Relaxed point defects in BaNaSb (Pnma)

Each is one defect in a periodic cell, named by the atoms that it adds and removes. Nearby atoms may have rearranged, and its site needn't be the most stable one. Unless it was free, the lattice is the bulk crystal's, which may come from another functional.

One Sb vacancy (Ba16Na16Sb15, charge +3), loosely relaxed in r2SCAN+rVV10:
47
Lattice="-8.5546 0 9.4763 -8.5546 0 -9.4763 -8.5546 -10.2176 0" pbc="T T T"
Na -15.961 -8.937 -9.006
Ba -12.895 -6.241 -7.725
Ba -8.847 -1.432 -6.643
Sb -14.845 -3.911 -5.774
Na -11.618 -3.838 -5.369
Na -14.067 -1.299 -4.085
Na -14.031 -6.269 -3.969
Na -5.469 -1.395 -3.967
Sb -10.891 -6.435 -3.776
Sb -10.817 -1.292 -3.731
Ba -16.947 -3.84 -2.898
Ba -8.383 -3.84 -2.904
Ba -17.171 -8.949 -2.604
Ba -21.293 -8.93 -1.862
Ba -12.663 -3.825 -1.854
Ba -12.563 -8.935 -1.669
Sb -15.111 -6.424 -1.025
Sb -6.552 -6.369 -0.986
Sb -15.108 -1.284 -0.994
Sb -6.556 -1.234 -1.035
Na -9.784 -6.406 -0.705
Na -18.366 -6.332 -0.646
Na -9.809 -1.343 -0.648
Na -15.839 -3.846 0.615
Na -7.29 -3.808 0.615
Na -15.842 -8.942 0.713
Sb -19.153 -8.947 0.96
Sb -10.566 -3.862 0.983
Sb -19.114 -3.809 0.99
Sb -10.451 -8.947 1.109
Ba -12.899 -1.429 1.756
Ba -13.032 -6.412 1.86
Ba -4.468 -1.255 1.852
Ba -8.853 -6.227 2.823
Ba -17.239 -6.368 2.879
Ba -8.699 -1.293 2.884
Sb -14.84 -8.937 3.732
Sb -14.844 -3.75 3.707
Na -19.809 -8.943 4.024
Na -11.582 -8.944 4.11
Na -11.619 -3.829 4.111
Na -14.069 -6.36 5.398
Sb -10.812 -6.38 5.743
Sb -10.888 -1.235 5.705
Ba -16.904 -8.945 6.542
Ba -12.665 -3.842 7.623
Na -9.785 -1.265 8.776

One Sb vacancy (Ba16Na16Sb15, charge +1), relaxed in r2SCAN+rVV10:
47
Lattice="-8.5546 0 9.4763 -8.5546 0 -9.4763 -8.5546 -10.2176 0" pbc="T T T"
Na -15.844 -8.947 -8.807
Ba -12.961 -6.299 -7.676
Ba -8.765 -1.345 -6.598
Sb -14.839 -3.87 -5.759
Na -11.597 -3.844 -5.389
Na -14.094 -6.496 -4.119
Na -14.071 -1.286 -4.076
Na -5.53 -1.163 -4.122
Sb -10.834 -6.412 -3.749
Sb -10.812 -1.287 -3.73
Ba -16.93 -3.841 -2.884
Ba -8.37 -3.831 -2.882
Ba -16.978 -8.936 -2.848
Ba -12.677 -3.871 -1.88
Ba -21.239 -8.936 -1.843
Ba -12.615 -8.934 -1.746
Sb -15.103 -6.403 -1.005
Sb -6.54 -6.383 -0.987
Sb -15.094 -1.285 -1.006
Sb -6.546 -1.253 -1.033
Na -18.36 -6.38 -0.66
Na -9.782 -6.406 -0.673
Na -9.795 -1.286 -0.657
Na -15.851 -3.845 0.648
Na -7.296 -3.807 0.639
Na -15.866 -8.945 0.67
Sb -19.149 -8.945 1.011
Sb -10.556 -3.85 0.994
Sb -19.116 -3.823 0.991
Sb -10.499 -8.946 1.063
Ba -12.967 -1.371 1.782
Ba -4.459 -1.276 1.838
Ba -13.011 -6.388 1.862
Ba -17.266 -6.38 2.893
Ba -8.767 -6.32 2.855
Ba -8.725 -1.273 2.907
Sb -14.837 -8.945 3.734
Sb -14.832 -3.787 3.748
Na -20.137 -8.943 4.069
Na -11.583 -8.947 4.092
Na -11.597 -3.819 4.094
Na -14.084 -6.381 5.406
Sb -10.819 -6.386 5.735
Sb -10.839 -1.256 5.742
Ba -16.916 -8.944 6.597
Ba -12.677 -3.797 7.591
Na -9.777 -1.268 8.804

One Ba vacancy (Ba15Na16Sb16, charge -2), relaxed in r2SCAN+rVV10:
47
Lattice="-8.5546 0 9.4763 -8.5546 0 -9.4763 -8.5546 -10.2176 0" pbc="T T T"
Na -15.857 -8.937 -8.84
Ba -13.007 -6.421 -7.663
Ba -8.723 -1.172 -6.431
Sb -14.762 -8.931 -5.871
Sb -14.872 -3.884 -5.695
Na -11.59 -3.923 -5.41
Na -14.128 -1.293 -4.071
Na -14.238 -6.497 -4.001
Na -5.689 -1.152 -4
Sb -10.948 -1.376 -3.8
Sb -10.821 -6.42 -3.715
Ba -16.976 -3.847 -2.841
Ba -8.426 -3.824 -2.839
Ba -21.105 -8.936 -1.918
Ba -12.658 -3.825 -1.854
Ba -12.757 -8.935 -1.805
Sb -6.546 -6.411 -1.037
Sb -15.103 -1.246 -1.028
Na -18.184 -6.642 -0.908
Sb -15.001 -6.263 -0.867
Sb -6.445 -1.39 -0.872
Na -9.626 -1.024 -0.91
Na -9.804 -6.414 -0.618
Na -15.921 -8.939 0.399
Na -7.298 -3.906 0.707
Na -15.858 -3.744 0.713
Sb -19.135 -8.943 1.037
Sb -10.578 -8.946 1.035
Sb -19.084 -3.874 0.956
Sb -10.52 -3.792 0.96
Ba -13.004 -1.248 1.824
Ba -12.965 -6.348 1.953
Ba -4.41 -1.318 1.952
Ba -17.247 -6.393 2.809
Ba -8.693 -1.265 2.81
Ba -8.723 -6.476 3.039
Sb -14.85 -8.936 3.711
Sb -14.876 -3.768 3.785
Na -20.149 -8.938 4.091
Na -11.521 -8.944 4.139
Na -11.585 -3.748 4.067
Na -14.124 -6.362 5.402
Sb -10.945 -6.3 5.668
Sb -10.816 -1.247 5.755
Ba -16.941 -8.943 6.552
Ba -12.659 -3.831 7.611
Na -9.808 -1.258 8.858

One interstitial Ba atom (Ba17Na16Sb16, charge +2), loosely relaxed in r2SCAN+rVV10:
49
Lattice="-8.5546 0 9.4763 -8.5546 0 -9.4763 -8.5546 -10.2176 0" pbc="T T T"
Na -15.931 -8.887 -8.802
Ba -12.936 -6.709 -7.414
Ba -8.76 -1.257 -6.625
Sb -14.935 -8.951 -5.679
Sb -14.878 -3.79 -5.722
Na -11.633 -3.804 -5.48
Na -5.585 -1.238 -4.081
Na -14.207 -6.387 -4.045
Na -14.195 -1.204 -4.034
Sb -10.927 -6.368 -3.825
Sb -10.926 -1.242 -3.822
Ba -8.497 -3.801 -3.08
Ba -17.011 -8.959 -2.822
Ba -16.996 -3.802 -2.849
Ba -12.841 -3.799 -1.986
Ba -21.299 -8.916 -1.861
Ba -12.744 -8.89 -1.861
Sb -15.197 -6.382 -1.011
Sb -6.497 -1.276 -0.964
Sb -15.196 -1.212 -0.999
Sb -6.483 -6.313 -0.935
Na -18.456 -6.375 -0.662
Na -10.06 -6.346 -0.721
Na -10.069 -1.253 -0.725
Na -15.87 -3.801 0.649
Na -15.926 -8.93 0.661
Ba -7.832 -3.787 0.764
Sb -19.118 -3.807 0.949
Sb -11.034 -3.814 0.933
Na -4.906 -3.839 0.905
Sb -19.144 -8.981 0.988
Sb -10.595 -8.854 0.984
Ba -13.162 -6.383 1.85
Ba -13.157 -1.239 1.855
Ba -4.384 -0.914 2.043
Ba -17.309 -6.336 2.85
Ba -8.815 -6.5 2.987
Ba -8.809 -1.089 3.015
Sb -14.933 -8.867 3.801
Sb -14.883 -3.8 3.764
Na -11.582 -3.811 3.989
Na -20.168 -9.007 4.145
Na -11.606 -8.823 4.145
Na -14.128 -6.359 5.398
Sb -10.854 -6.366 5.753
Sb -10.859 -1.241 5.754
Ba -17.008 -8.863 6.662
Ba -12.627 -3.796 7.308
Na -9.901 -1.234 8.817

Na in place of one Ba atom (Ba15Na17Sb16, charge -1), relaxed in r2SCAN+rVV10:
48
Lattice="-8.5546 0 9.4763 -8.5546 0 -9.4763 -8.5546 -10.2176 0" pbc="T T T"
Na -15.858 -8.942 -8.812
Ba -12.997 -6.404 -7.63
Ba -8.734 -1.244 -6.523
Sb -14.848 -8.936 -5.748
Sb -14.85 -3.842 -5.726
Na -11.574 -3.847 -5.4
Na -14.076 -1.274 -4.074
Na -14.142 -6.415 -4.049
Na -5.6 -1.244 -4.043
Sb -10.827 -6.4 -3.724
Sb -10.832 -1.289 -3.745
Na -16.899 -8.916 -3.161
Ba -16.961 -3.857 -2.861
Ba -8.401 -3.825 -2.861
Ba -21.127 -8.943 -1.857
Ba -12.648 -3.83 -1.85
Ba -12.735 -8.934 -1.839
Sb -6.54 -6.409 -1.018
Sb -15.066 -6.344 -0.973
Sb -15.096 -1.256 -1.01
Sb -6.508 -1.315 -0.972
Na -18.27 -6.511 -0.741
Na -9.711 -1.151 -0.748
Na -9.806 -6.4 -0.642
Na -15.941 -8.938 0.508
Na -7.312 -3.855 0.668
Na -15.872 -3.806 0.674
Sb -10.575 -8.949 1.009
Sb -19.108 -3.859 0.984
Sb -10.549 -3.815 0.991
Sb -19.162 -8.947 1.068
Ba -12.995 -6.385 1.861
Ba -13.001 -1.276 1.858
Ba -4.438 -1.291 1.862
Ba -17.293 -6.39 2.862
Ba -8.738 -6.413 2.94
Ba -8.737 -1.273 2.862
Sb -14.854 -8.941 3.711
Sb -14.849 -3.821 3.75
Na -20.167 -8.944 4.103
Na -11.547 -8.944 4.103
Na -11.575 -3.831 4.08
Na -14.073 -6.392 5.4
Sb -10.827 -6.387 5.728
Sb -10.825 -1.277 5.747
Ba -16.945 -8.946 6.584
Ba -12.646 -3.838 7.613
Na -9.808 -1.276 8.829

Ba in place of one Na atom (Ba17Na15Sb16, charge +1), loosely relaxed in r2SCAN+rVV10:
48
Lattice="-8.5546 0 9.4763 -8.5546 0 -9.4763 -8.5546 -10.2176 0" pbc="T T T"
Ba -15.811 -8.94 -8.723
Ba -12.921 -6.316 -7.598
Ba -8.777 -1.369 -6.473
Sb -14.845 -3.829 -5.761
Sb -14.794 -8.929 -5.554
Na -11.6 -3.817 -5.385
Na -14.055 -1.284 -4.123
Na -5.522 -1.316 -4.053
Na -14.08 -6.338 -4.046
Sb -10.825 -6.381 -3.771
Sb -10.828 -1.293 -3.72
Ba -16.934 -3.838 -2.899
Ba -8.38 -3.825 -2.904
Ba -16.953 -8.937 -2.83
Ba -21.157 -8.938 -1.929
Ba -12.72 -8.933 -1.911
Ba -12.644 -3.859 -1.847
Sb -6.512 -6.312 -1.106
Sb -15.066 -1.351 -1.101
Sb -15.113 -6.376 -0.995
Sb -6.555 -1.285 -1.001
Na -18.354 -6.374 -0.659
Na -9.846 -6.377 -0.696
Na -9.798 -1.291 -0.659
Na -15.862 -8.942 0.66
Na -15.871 -3.822 0.656
Na -7.314 -3.841 0.651
Sb -19.16 -8.942 0.982
Sb -10.636 -8.944 0.998
Sb -10.559 -3.857 1.009
Sb -19.114 -3.814 1.009
Ba -13.031 -6.387 1.826
Ba -4.478 -1.275 1.826
Ba -12.927 -1.358 1.88
Ba -17.266 -6.388 2.865
Ba -8.714 -1.268 2.86
Ba -8.788 -6.276 3.007
Sb -14.832 -8.939 3.71
Sb -14.844 -3.825 3.718
Na -20.127 -8.942 4.056
Na -11.584 -8.942 4.073
Na -11.606 -3.849 4.095
Na -14.055 -6.374 5.354
Sb -10.826 -1.284 5.707
Sb -10.835 -6.382 5.763
Ba -16.965 -8.945 6.44
Ba -12.639 -3.8 7.618
Na -9.846 -1.291 8.783
